Relaxed structures: Au4Al with Pt on 2 of 16 Au sites

The cell and atoms relaxed within their starting symmetry. The learned potential PET-MAD chose the sites of any additives.

The crystal (Al4Au14Pt2), relaxed in r2SCAN:
{"group": "P2_1", "cell": {"a": 6.944, "b": 6.931, "c": 6.95, "beta": 90.6}, "sites": [["Al", "2a", 0.075, 0.818, 0.8049], ["Al", "2a", 0.4406, 0.6841, 0.3267], ["Au", "2a", 0.0448, 0.6323, 0.4616], ["Au", "2a", 0.1155, 0.9665, 0.2004], ["Au", "2a", 0.1807, 0.5664, 0.071], ["Au", "2a", 0.2165, 0.201, 0.8636], ["Au", "2a", 0.2879, 0.299, 0.367], ["Au", "2a", 0.3838, 0.5397, 0.7036], ["Au", "2a", 0.4477, 0.8639, 0.9657], ["Pt", "2a", 0.3204, 0.9291, 0.565]]}
